Relaxed point defects in Fe5Ga2Si (I4/mmm)

Each is one defect in a periodic cell, named by the atoms that it adds and removes. Nearby atoms may have rearranged, and its site needn't be the most stable one. Unless it was free, the lattice is the bulk crystal's, which may come from another functional.

One Fe vacancy (Fe49Ga20Si10, net moment 2.3 μB), relaxed in r2SCAN:
79
Lattice="-3.634 7.2681 0 7.2681 3.634 0 -3.634 0 -14.8205" pbc="T T T"
Fe -3.637 0.046 -14.778
Si -1.792 1.811 -14.812
Fe -3.631 3.588 -14.778
Si -5.45 5.451 -14.8
Si -1.823 5.45 -14.805
Si 1.793 5.457 -14.811
Fe -3.625 7.259 -14.813
Fe -0.009 7.278 -14.813
Si -1.812 9.086 -14.805
Fe -0.006 1.81 -13.016
Fe -1.804 3.611 -13.048
Fe 1.803 3.658 -13.048
Fe -3.63 5.435 -13.009
Fe 0.006 5.459 -13.017
Fe -5.441 7.285 -13.045
Fe -1.817 7.269 -13.013
Fe 1.807 7.253 -13.045
Fe -0.003 9.102 -13.009
Ga -3.636 3.604 -11.246
Ga 0 3.634 -11.168
Ga 3.636 3.664 -11.247
Ga -3.626 7.268 -11.166
Ga -0.007 7.269 -11.166
Ga -1.82 1.816 -11.105
Ga -1.823 5.447 -11.065
Ga 1.819 5.451 -11.105
Ga -1.811 9.09 -11.065
Ga 1.817 9.085 -11.067
Fe 3.634 5.45 -9.266
Fe 0.003 1.821 -9.217
Fe -1.827 3.626 -9.223
Fe 1.826 3.64 -9.223
Fe -3.638 5.447 -9.22
Fe -0.003 5.446 -9.216
Fe -5.452 7.28 -9.223
Fe -1.817 7.269 -9.204
Fe 1.819 7.255 -9.222
Fe 0.007 9.089 -9.221
Fe -1.82 1.819 -7.424
Fe 1.822 1.823 -7.416
Si 0 3.632 -7.418
Si 3.637 3.644 -7.428
Fe -1.822 5.445 -7.415
Fe 1.819 5.447 -7.424
Si -3.634 7.273 -7.418
Si 0 7.266 -7.419
Si 3.631 7.257 -7.428
Fe 1.818 9.087 -7.421
Fe -0.001 1.82 -5.609
Fe -1.818 3.628 -5.614
Fe 1.817 3.634 -5.614
Fe 5.454 3.642 -5.616
Fe 0 5.449 -5.618
Fe 3.634 5.45 -5.614
Fe -3.637 5.45 -5.619
Fe -1.819 7.273 -5.616
Fe 1.818 7.264 -5.624
Fe 0.002 9.089 -5.619
Ga 1.816 5.449 -3.762
Ga -1.817 5.45 -3.765
Ga 1.818 9.087 -3.766
Ga -1.814 1.818 -3.742
Ga 1.815 1.817 -3.747
Ga 3.635 3.634 -3.656
Ga 0.001 7.267 -3.66
Ga 3.632 7.268 -3.657
Ga 0 3.631 -3.641
Ga -3.635 7.272 -3.641
Fe -1.821 3.647 -1.784
Fe 1.826 3.637 -1.784
Fe 5.442 3.628 -1.784
Fe 0.002 5.447 -1.796
Fe 3.626 5.459 -1.8
Fe -1.812 7.255 -1.788
Fe 1.817 7.268 -1.796
Fe 0.007 9.077 -1.803
Fe 3.633 9.089 -1.796
Fe 0 1.816 -1.742
Fe 3.634 3.633 0.001

One Ga vacancy (Fe50Ga19Si10, net moment 0.2 μB), relaxed in r2SCAN:
79
Lattice="-3.634 7.2681 0 7.2681 3.634 0 -3.634 0 -14.8205" pbc="T T T"
Si -1.823 1.815 -14.81
Fe 3.635 3.635 -14.809
Si 1.819 5.443 -14.81
Si -5.453 5.458 -14.81
Si -1.817 5.45 -14.809
Si -1.811 9.088 -14.81
Fe -3.641 1.804 -13.02
Fe 0 1.817 -13.018
Fe -1.828 3.628 -13.009
Fe 1.831 3.627 -13.018
Fe 0.007 5.44 -13.01
Fe -3.64 5.462 -13.011
Fe -5.465 7.276 -13.018
Fe -1.807 7.275 -13.01
Fe 1.817 7.268 -13.018
Fe 0.007 9.099 -13.02
Ga -0.021 3.583 -11.17
Ga -3.685 3.656 -11.17
Ga 0.051 7.247 -11.171
Ga -3.613 7.319 -11.171
Ga -1.959 1.702 -11.065
Ga 1.933 5.309 -11.064
Ga -1.817 5.451 -11.066
Ga -1.676 9.2 -11.065
Ga 1.702 9.226 -11.065
Fe 0 1.816 -9.224
Fe -1.809 3.627 -9.226
Fe 1.816 3.628 -9.193
Fe -3.64 5.442 -9.226
Fe 3.63 5.45 -9.194
Fe 0.007 5.46 -9.226
Fe -5.452 7.273 -9.193
Fe -1.826 7.275 -9.226
Fe 1.817 7.268 -9.223
Fe 0.006 9.085 -9.195
Fe -1.813 1.823 -7.405
Si -3.632 3.641 -7.414
Si -0.007 3.636 -7.414
Si 3.634 3.634 -7.438
Fe -1.817 5.451 -7.419
Fe 1.811 5.456 -7.404
Si -3.627 7.266 -7.415
Si -0.003 7.262 -7.414
Fe -1.822 9.08 -7.405
Fe 1.823 9.08 -7.405
Fe -0.001 1.818 -5.612
Fe -1.82 3.638 -5.609
Fe 1.819 3.633 -5.619
Fe 5.451 3.634 -5.62
Fe -0.006 5.448 -5.61
Fe -3.629 5.455 -5.611
Fe 3.635 5.451 -5.619
Fe -1.813 7.264 -5.611
Fe 1.817 7.269 -5.612
Fe 0 9.087 -5.618
Ga -1.818 1.815 -3.763
Ga 1.817 1.816 -3.763
Ga 1.817 5.45 -3.766
Ga -1.818 5.453 -3.755
Ga 1.818 9.088 -3.763
Ga 3.633 3.633 -3.652
Ga -0.001 3.634 -3.649
Ga -3.635 7.268 -3.648
Ga 0 7.27 -3.649
Ga 3.635 7.267 -3.648
Fe -0.004 1.818 -1.796
Fe -1.818 3.632 -1.795
Fe 1.811 3.631 -1.801
Fe 5.449 3.631 -1.797
Fe 3.634 5.442 -1.8
Fe -0.001 5.457 -1.798
Fe -1.815 7.272 -1.795
Fe 1.824 7.269 -1.801
Fe 0 9.087 -1.796
Fe 3.636 9.085 -1.794
Fe -0.004 3.645 -0.006
Fe 3.623 3.631 -0.005
Fe 0.012 7.271 -0.006
Fe 3.636 7.257 -0.006

One Si vacancy (Fe50Ga20Si9, net moment 1.6 μB), relaxed in r2SCAN:
79
Lattice="-3.634 7.2681 0 7.2681 3.634 0 -3.634 0 -14.8205" pbc="T T T"
Fe -3.641 1.82 -13.026
Fe -0.009 1.827 -13.04
Fe -1.828 3.637 -13.03
Fe 1.809 3.642 -13.025
Fe -0.013 5.447 -13.035
Fe -3.639 5.45 -13.043
Fe -5.46 7.275 -13.03
Fe -1.825 7.267 -13.041
Fe 1.809 7.268 -13.034
Fe -0.01 9.093 -13.032
Ga -3.641 3.632 -11.174
Ga -0.011 3.641 -11.176
Ga 3.617 3.637 -11.157
Ga -3.643 7.266 -11.194
Ga -0.015 7.276 -11.186
Ga -1.825 1.819 -11.08
Ga -1.827 5.453 -11.074
Ga 1.8 5.461 -11.074
Ga -1.837 9.085 -11.086
Ga 1.812 9.086 -11.091
Fe -0.018 1.804 -9.234
Fe -1.818 3.63 -9.219
Fe 1.762 3.631 -9.198
Fe -3.638 5.446 -9.222
Fe 3.615 5.44 -9.203
Fe -0.01 5.481 -9.213
Fe -5.449 7.255 -9.228
Fe -1.835 7.28 -9.231
Fe 1.805 7.289 -9.236
Fe -0.02 9.094 -9.216
Fe -1.799 1.809 -7.41
Fe 1.758 1.826 -7.367
Si -0.011 3.643 -7.396
Fe -1.823 5.467 -7.409
Fe 1.777 5.463 -7.374
Si -3.64 7.26 -7.397
Si -0.016 7.296 -7.392
Si 3.635 7.26 -7.402
Fe 1.828 9.074 -7.403
Fe 3.552 3.621 -7.332
Fe -0.039 1.85 -5.608
Fe 5.47 3.619 -5.559
Fe -1.797 3.657 -5.591
Fe -3.634 5.44 -5.587
Fe 3.68 5.446 -5.61
Fe -0.022 5.456 -5.62
Fe -1.843 7.287 -5.585
Fe 1.839 7.254 -5.579
Fe 0.032 9.078 -5.593
Ga 1.812 1.848 -3.825
Ga 1.813 5.428 -3.827
Ga -1.81 1.826 -3.725
Ga 0.005 3.644 -3.68
Ga 3.624 3.636 -3.713
Ga -1.827 5.455 -3.739
Ga 1.832 9.079 -3.721
Ga -3.629 7.273 -3.635
Ga -0.004 7.271 -3.645
Ga 3.633 7.264 -3.639
Fe 1.817 3.636 -1.855
Fe 0.01 1.827 -1.801
Fe -1.824 3.633 -1.795
Fe 5.448 3.641 -1.802
Fe -0.003 5.441 -1.804
Fe 3.619 5.443 -1.812
Fe -1.814 7.274 -1.802
Fe 1.807 7.266 -1.802
Fe -0.009 9.102 -1.81
Fe 3.633 9.091 -1.78
Fe -0.001 0.01 -0.003
Si 1.813 1.83 -0.017
Fe -0.003 3.633 -0.013
Fe 3.625 3.64 -0.015
Si 1.809 5.442 -0.021
Si -1.823 5.452 -0.007
Si 5.444 5.451 -0.008
Fe -0.006 7.272 -0.011
Fe 3.623 7.264 -0.005
Si 1.81 9.095 -0.008
